Relaxed structures from a DFT study of an O vacancy near the interface of Al2O3 on 4H-SiC(0001)

They can include metastable forms and reference structures, such as a clean host or a free molecule. Learned potentials proposed many of the starting structures, and made any amorphous part.

A periodic cell (Al100C150H8O161Si150, charge +2), relaxed in HSE06:
569
Lattice="10.6706 11.0892 0 -11.5242 11.0892 0 0.2194 0.2714 24.2736" pbc="T T T"
C -3.359 11.878 0.131
C 7.742 11.884 0.118
C -0.786 3.084 0.231
C -3.799 3.74 0.215
C -4.626 6.649 0.234
C 0.427 8.2 0.215
C -5.523 9.62 0.194
C 5.581 9.622 0.179
C -1.208 14.162 0.227
C -4.216 14.83 0.218
C -7.249 15.521 0.182
C 3.841 15.52 0.186
C -5.043 17.74 0.224
C 0.006 19.29 0.216
C -2.845 20 0.241
C 0.05 0.096 0.278
C -7.678 7.511 0.308
C 3.424 7.507 0.274
C -2.429 8.905 0.258
C -8.516 10.476 0.289
C 2.578 10.468 0.275
C -0.38 11.172 0.294
C -6.359 12.602 0.323
C 4.736 12.599 0.321
C 2.203 2.333 0.367
C 1.282 5.232 0.374
C -1.647 5.971 0.432
C 1.773 13.415 0.382
C 0.851 16.319 0.365
C -2.072 17.063 0.43
Si -2.503 2.518 0.797
Si -6.37 6.183 0.784
Si 4.734 6.186 0.772
Si -4.213 8.394 0.801
Si 6.89 8.396 0.79
Si 8.995 10.679 0.849
Si -5.05 11.348 0.816
Si 6.049 11.349 0.807
Si -2.927 13.602 0.8
Si 0.449 1.841 0.886
Si -3.377 5.442 0.91
Si 1.698 7.011 0.874
Si -7.184 9.204 0.922
Si 3.915 9.202 0.903
Si -10.232 9.899 0.886
Si 0.865 9.891 0.891
Si -2.106 10.673 0.863
Si 0.02 12.919 0.896
Si -5.922 14.353 0.851
Si 5.168 14.351 0.853
Si -3.8 16.532 0.91
Si 1.268 18.093 0.883
Si 2.628 4.05 1.004
Si -1.193 7.694 0.997
Si -8.042 12.16 0.991
Si 3.053 12.151 0.99
Si 2.194 15.135 1.008
Si -1.619 18.783 0.992
Si -0.398 4.738 1.069
Si -0.828 15.822 1.058
C -2.505 2.517 2.726
C -6.369 6.217 2.714
C 4.732 6.22 2.709
C -4.196 8.432 2.717
C 6.904 8.434 2.711
C 9.018 10.664 2.748
C -5.062 11.381 2.731
C 6.037 11.38 2.725
C -2.931 13.605 2.73
C 0.485 1.803 2.778
C 2.612 4.022 2.849
C -3.371 5.464 2.793
C 1.746 6.964 2.779
C -1.221 7.701 2.849
C -7.213 9.201 2.789
C 3.886 9.199 2.778
C -10.192 9.922 2.774
C 0.909 9.919 2.781
C -2.081 10.662 2.76
C -8.058 12.146 2.832
C 3.039 12.14 2.832
C 0.056 12.886 2.786
C -5.926 14.354 2.755
C 5.169 14.351 2.755
C -3.798 16.555 2.795
C 1.313 18.049 2.782
C -1.651 18.791 2.844
C -0.385 4.739 2.894
C 2.181 15.108 2.852
C -0.814 15.824 2.888
Si -1.234 1.299 3.391
Si -2.107 4.228 3.436
Si -5.084 4.988 3.39
Si 3.043 5.756 3.418
Si -2.942 7.197 3.409
Si -5.916 7.94 3.359
Si 5.183 7.943 3.359
Si -8.919 8.685 3.41
Si 2.183 8.687 3.415
Si -0.803 9.436 3.422
Si -3.787 10.156 3.381
Si 7.312 10.157 3.374
Si -6.759 10.908 3.416
Si 4.34 10.905 3.415
Si -9.775 11.644 3.416
Si 1.322 11.641 3.423
Si -1.663 12.386 3.4
Si -4.638 13.112 3.37
Si 6.46 13.11 3.367
Si -7.616 13.876 3.437
Si 3.479 13.872 3.436
Si -2.535 15.317 3.437
Si -5.511 16.08 3.393
Si 2.613 16.841 3.42
Si -3.371 18.288 3.411
Si -1.233 20.525 3.415
Si 0.907 3.508 3.464
Si 0.057 6.476 3.467
Si 0.475 14.594 3.465
Si -0.376 17.561 3.464
C -1.229 1.296 5.292
C 0.911 3.507 5.338
C -2.091 4.238 5.321
C -5.077 4.989 5.285
C 3.044 5.74 5.312
C 0.058 6.469 5.342
C -2.939 7.204 5.299
C -5.919 7.939 5.264
C 5.177 7.945 5.272
C 2.188 8.684 5.308
C -0.801 9.435 5.309
C -3.791 10.157 5.281
C 7.309 10.157 5.276
C -6.773 10.902 5.3
C 4.327 10.903 5.303
C -9.768 11.64 5.304
C 1.33 11.64 5.311
C -1.66 12.386 5.3
C -4.647 13.115 5.279
C 6.456 13.113 5.276
C -7.625 13.865 5.319
C 3.473 13.862 5.317
C 0.48 14.593 5.339
C -2.523 15.329 5.323
C -5.508 16.081 5.293
C 2.614 16.826 5.31
C -0.377 17.555 5.339
C -3.37 18.294 5.305
C 1.757 19.769 5.299
C -1.231 20.522 5.301
Si 0.479 1.781 5.931
Si 2.62 4.011 5.938
Si -0.378 4.739 5.946
Si -3.369 5.481 5.921
Si -6.346 6.222 5.915
Si 4.75 6.228 5.927
Si 1.764 6.963 5.949
Si -1.232 7.707 5.93
Si -4.219 8.435 5.912
Si 6.877 8.439 5.92
Si -7.198 9.169 5.904
Si 3.9 9.176 5.923
Si 0.908 9.915 5.934
Si -2.089 10.66 5.92
Si 9.008 10.661 5.913
Si -5.068 11.39 5.913
Si 6.035 11.39 5.915
Si -8.056 12.134 5.917
Si 3.042 12.133 5.925
Si 0.049 12.868 5.939
Si -2.95 13.607 5.932
Si 8.153 13.605 5.928
Si -5.914 14.355 5.923
Si 5.186 14.353 5.915
Si 2.191 15.095 5.936
Si -0.81 15.825 5.946
Si -3.8 16.57 5.929
Si 1.331 18.047 5.939
Si -1.662 18.795 5.929
Si 0.477 21 5.917
C 0.486 1.779 7.817
C 2.62 4.006 7.826
C -0.375 4.737 7.831
C -3.356 5.487 7.801
C 4.752 6.228 7.82
C 1.764 6.954 7.834
C -1.229 7.708 7.808
C -4.222 8.433 7.8
C 6.875 8.441 7.813
C -7.201 9.162 7.793
C 3.896 9.179 7.821
C 0.912 9.907 7.819
C -2.092 10.661 7.807
C 9.009 10.662 7.801
C -5.081 11.385 7.802
C 6.03 11.387 7.805
C -8.058 12.13 7.8
C 3.043 12.134 7.808
C 0.053 12.866 7.823
C -2.958 13.609 7.824
C 8.153 13.606 7.821
C -5.915 14.356 7.815
C 5.191 14.355 7.802
C 2.191 15.09 7.82
C -0.809 15.823 7.829
C -3.791 16.576 7.814
C 4.329 17.306 7.802
C 1.33 18.035 7.824
C -1.658 18.798 7.813
C 0.482 20.99 7.8
Si -0.807 3.005 8.435
Si -1.655 5.989 8.444
Si -4.633 6.707 8.444
Si -2.518 8.932 8.435
Si 8.58 8.94 8.441
Si -5.498 9.655 8.44
Si -8.479 10.398 8.405
Si -0.374 11.133 8.435
Si -3.386 11.879 8.439
Si 7.723 11.879 8.448
Si -6.352 12.627 8.425
Si 4.756 12.629 8.421
Si -9.324 13.368 8.435
Si 1.767 13.363 8.443
Si -1.245 14.089 8.439
Si 6.891 14.869 8.446
Si -7.194 15.589 8.444
Si 3.906 15.581 8.428
Si -2.086 17.075 8.444
Si 3.042 18.526 8.427
Si 0.051 19.267 8.444
Si -0.799 22.223 8.41
Si 1.333 5.229 8.463
Si 3.47 7.456 8.457
Si 0.477 8.182 8.454
Si 5.601 9.669 8.463
Si 2.614 10.416 8.451
Si -4.22 14.868 8.468
Si 0.902 16.307 8.453
Si -5.063 17.805 8.46
C -0.811 2.988 10.327
C -1.636 6.005 10.318
C -4.628 6.699 10.331
C -2.526 8.938 10.313
C 8.582 8.954 10.326
C -5.514 9.64 10.345
C -8.475 10.387 10.292
C -0.374 11.119 10.319
C -3.417 11.872 10.337
C -6.366 12.63 10.313
C 4.76 12.641 10.294
C -1.264 14.074 10.321
C -7.197 15.585 10.339
C 3.909 15.57 10.322
C -2.067 17.094 10.317
C -5.056 17.806 10.349
C 3.032 18.507 10.317
C -0.785 22.211 10.292
C 1.332 5.211 10.371
C 3.461 7.455 10.357
C 0.486 8.171 10.353
C 5.594 9.669 10.376
C 2.612 10.431 10.357
C 7.713 11.874 10.363
C -9.311 13.366 10.356
C 1.772 13.368 10.353
C -4.225 14.89 10.393
C 6.905 14.891 10.355
C 0.899 16.286 10.361
C 0.067 19.26 10.362
Si 0.492 1.76 10.861
Si -0.403 4.735 10.949
Si 4.765 6.228 10.946
Si -7.216 9.124 10.908
Si -2.105 10.657 10.899
Si 9.027 10.664 10.926
Si -8.053 12.096 10.907
Si 0.045 12.853 10.9
Si -2.987 13.596 10.901
Si 8.137 13.608 10.898
Si 5.208 14.357 10.905
Si 2.207 15.087 10.931
Si -0.84 15.811 10.939
Si 4.343 17.297 10.924
Si 1.338 17.994 10.942
Si -1.665 18.817 10.948
Si 0.502 20.99 10.883
Si 2.633 4.015 10.952
Si -3.308 5.542 11.027
Si 1.758 6.931 10.966
Si -1.239 7.728 10.959
Si -4.221 8.414 10.983
Si 6.88 8.435 11.001
Si 3.882 9.18 10.957
Si 0.909 9.893 10.954
Si -5.13 11.367 10.956
Si 5.99 11.397 10.987
Si 3.069 12.16 10.951
Si -5.934 14.351 10.952
Si -3.741 16.641 11.038
H 0.588 1.636 12.354
H 4.732 6.2 12.439
H 0.079 12.806 12.375
H 4.3 17.28 12.416
O -0.528 4.661 12.531
O -2.041 10.735 12.536
O -0.954 15.745 12.522
O 2.768 4.061 12.633
O 1.85 6.897 12.634
O -1.355 7.906 12.615
O -4.197 8.285 12.584
O 6.941 8.324 12.602
O -7.342 9.146 12.572
O 3.767 9.286 12.611
O 0.897 9.71 12.603
O 9.22 10.755 12.578
O -5.385 11.392 12.583
O 5.786 11.481 12.63
O -8.085 11.958 12.613
O 3.227 12.26 12.63
O -3.126 13.549 12.566
O 8.014 13.599 12.555
O -6.013 14.239 12.621
O 5.212 14.284 12.578
O 2.38 15.098 12.614
O 1.438 17.948 12.608
O -1.752 19.021 12.598
O 0.562 20.974 12.577
O -3.103 5.702 12.661
O -3.512 16.828 12.665
Al -6.788 10.689 13.433
Al -2.997 7.42 13.54
Al 4.253 10.861 13.483
Al 3.645 13.992 13.524
Al -3.37 18.548 13.53
Al -1.767 4.062 13.63
Al -2.175 15.162 13.639
Al 1.651 19.503 13.638
Al 2.042 8.53 13.667
Al -0.968 9.448 13.682
Al 6.512 13.408 13.712
Al -7.666 14.031 13.705
Al -1.286 20.525 13.689
Al -9.651 11.371 13.793
Al -2.008 12.123 13.75
Al 9.274 12.076 13.837
Al -4.675 13.489 13.758
Al 2.557 5.501 13.906
Al 2.15 16.456 13.911
O -0.718 2.592 14.09
O -1.224 13.684 14.124
O -0.686 11.112 14.438
O -0.721 22.231 14.427
O -8.365 10.163 14.49
O -9.325 13.049 14.507
O -3.359 3.731 14.6
O -2.421 8.897 14.61
O 2.74 10.134 14.61
O -3.627 12.129 14.586
O 7.632 12.082 14.605
O -6.451 13.027 14.635
O 4.736 13.024 14.622
O -3.807 14.886 14.583
O 0.031 19.621 14.613
O -2.767 20.066 14.617
O 2.882 7.135 14.728
O 3.531 15.464 14.716
O 2.485 18.148 14.718
O 3.909 4.459 14.767
O 0.485 8.853 14.783
O 1.269 4.626 14.938
Al 1.04 10.96 14.869
O 1.557 12.671 14.89
O 0.867 15.562 14.934
Al 0.751 2.889 14.976
Al 0.262 13.806 15.035
O -1.34 5.158 15.064
O -5.958 10.413 15.124
O -1.731 16.269 15.05
O -3.478 6.809 15.225
O 5.159 10.501 15.158
O -3.811 17.946 15.224
Al -3.166 5.125 15.702
Al -3.518 16.249 15.694
Al -4.437 11.176 15.772
Al 6.72 11.186 15.766
Al 0.128 5.529 15.955
Al -7.375 9.667 16.003
Al -0.251 16.461 15.962
Al 3.826 9.614 16.072
Al -2.971 8.383 16.21
Al 4.35 12.431 16.232
Al -3.345 19.497 16.201
Al -6.791 12.467 16.251
Al 4.028 15.439 16.403
Al -7.112 15.496 16.449
Al -0.088 19.477 16.368
Al 2.826 7.179 16.486
Al 2.419 18.198 16.466
O -0.098 2.499 16.574
O 0.954 6.926 16.589
Al 0.353 8.643 16.621
O 0.555 10.646 16.646
O -0.596 13.458 16.629
O 0.601 17.877 16.609
O -9.035 9.031 16.67
O 4.534 7.996 16.816
O -5.342 15.455 16.788
O 5.807 15.457 16.759
O -6.763 8.087 16.917
O 2.316 8.89 16.872
O -3.742 10.021 16.888
O 7.38 10.002 16.878
O -5.144 12.472 16.891
O 6.019 12.48 16.881
O -7.65 11.112 17.015
O 3.488 11.116 17.048
O -7.546 13.845 17.109
O 3.643 13.83 17.121
O -1.735 19.608 17.08
O -1.429 8.429 17.166
O 2.841 16.59 17.249
O -2.251 5.12 17.312
O 3.219 5.545 17.29
O -2.648 16.142 17.309
O 0.313 4.77 17.647
Al -0.214 12.018 17.567
O -0.078 15.754 17.634
Al -1.112 3.695 17.695
O -3.883 7.466 17.69
Al -4.687 14.041 17.702
Al 6.42 14.039 17.714
O -4.208 18.547 17.694
Al 0.113 1.324 17.831
Al -1.497 14.629 17.754
Al -9.164 10.328 17.919
Al 1.92 10.443 17.859
O -9.728 12.026 18.109
O -3.012 13.711 18.104
O 8.13 13.776 18.146
Al -5.53 7.804 18.222
Al 5.635 7.771 18.192
Al 1.857 5.169 18.427
Al -2.497 6.542 18.354
O 1.404 12.181 18.37
Al 1.461 16.226 18.409
Al -2.911 17.532 18.365
O -1.473 11.217 18.544
O 9.63 11.265 18.463
Al -8.3 13.126 18.525
O 0.567 9.049 18.629
Al 2.848 13.176 18.556
Al -3.961 10.31 18.677
Al 7.105 10.292 18.656
O 0.167 20.275 18.655
O -5.543 9.486 18.897
O 5.534 9.472 18.876
Al -1.614 20.172 18.949
Al -1.205 9.076 19.004
O -0.353 2.544 19.137
O 2.314 3.469 19.157
O -0.899 13.689 19.236
O 1.953 14.624 19.192
O -8.314 9.888 19.328
O -1.298 7.249 19.433
O 2.678 10.007 19.367
Al -2.394 12.544 19.414
Al 8.649 12.518 19.411
O -5.377 14.548 19.367
O 5.719 14.559 19.368
O -1.702 18.332 19.366
O -5.787 6.479 19.521
O 5.371 6.461 19.512
O -4.189 11.894 19.55
O 6.941 11.878 19.505
O -6.98 12.267 19.474
O 4.168 12.276 19.486
O -2.917 9.297 19.623
O 8.199 9.305 19.569
O 1.254 17.514 19.648
O 1.681 6.417 19.7
Al -6.752 10.476 19.694
Al 4.3 10.461 19.676
O -3.004 5.551 19.75
Al 1.775 8.425 19.844
O -3.391 16.593 19.774
Al -4.653 5.139 19.945
Al 1.308 19.505 19.9
Al -5.054 16.201 19.958
Al 0.581 13.917 20.111
Al 1.006 2.874 20.201
Al -5.628 13.149 20.464
Al 5.421 13.177 20.489
O 3.378 8.122 20.6
O -7.829 8.063 20.731
Al -1.698 6.305 20.927
Al -2.077 17.393 20.912
O -1.346 20.816 20.904
O -0.897 9.706 20.96
O -9.981 12.44 20.988
O 1.074 12.453 21.049
Al -6.694 6.879 21.095
Al 4.43 6.893 21.067
O 0.629 4.209 21.207
O -1.929 12.243 21.208
O 9.197 12.274 21.171
O 0.254 15.267 21.186
Al -2.59 9.196 21.426
Al 8.516 9.195 21.385
O -6.607 10.303 21.447
O 4.51 10.317 21.437
Al 1.093 16.892 21.418
Al 1.493 5.838 21.453
O 1.365 9.062 21.533
Al 10.733 11.333 21.492
Al -0.389 11.357 21.509
O 0.901 20.301 21.543
O 3.418 5.465 21.601
O -7.108 13.638 21.609
O 3.967 13.643 21.622
O 2.983 16.535 21.607
O -0.101 6.841 21.747
O -2.838 7.411 21.726
O -0.467 17.977 21.687
O -3.231 18.499 21.693
O -4.675 5.153 21.779
O 5.739 7.88 21.848
O -4.325 13.438 21.789
O 6.764 13.427 21.773
O -5.071 16.242 21.787
O -5.394 7.871 21.865
O 7.272 10.368 21.948
O -1.882 4.704 22.005
Al 3.026 9.323 22.047
O -3.85 10.36 21.976
O -2.263 15.805 22.015
Al -8.096 9.333 22.094
Al -8.533 12.53 22.143
Al 2.523 12.524 22.151
Al -3.286 12.034 22.395
Al 7.831 12.04 22.379
Al -3.465 3.961 22.523
Al -0.015 8.523 22.546
Al -5.359 9.588 22.51
Al 5.756 9.599 22.488
Al -3.857 15.055 22.527
Al -4.229 6.787 22.583
Al 3.495 15.146 22.643
Al -7.582 15.158 22.63
Al -4.626 17.882 22.569
Al -0.426 19.615 22.561
Al -0.678 15.296 22.742
Al -0.297 4.267 22.77
O 2.754 10.954 23.045
O 3.535 8.041 23.131
O -1.74 9.154 23.132
O -8.332 10.974 23.062
O -11.137 11.504 23.135
O -2.148 20.251 23.11
O 2.6 2.82 23.179
O 1.221 5.275 23.233
O -7.577 8.061 23.176
O -0.033 11.45 23.154
O 2.161 13.905 23.198
O 0.783 16.37 23.221
H -6.161 12.868 23.504
H 4.928 12.863 23.502
H -1.38 6.301 23.617
H -1.806 17.373 23.615
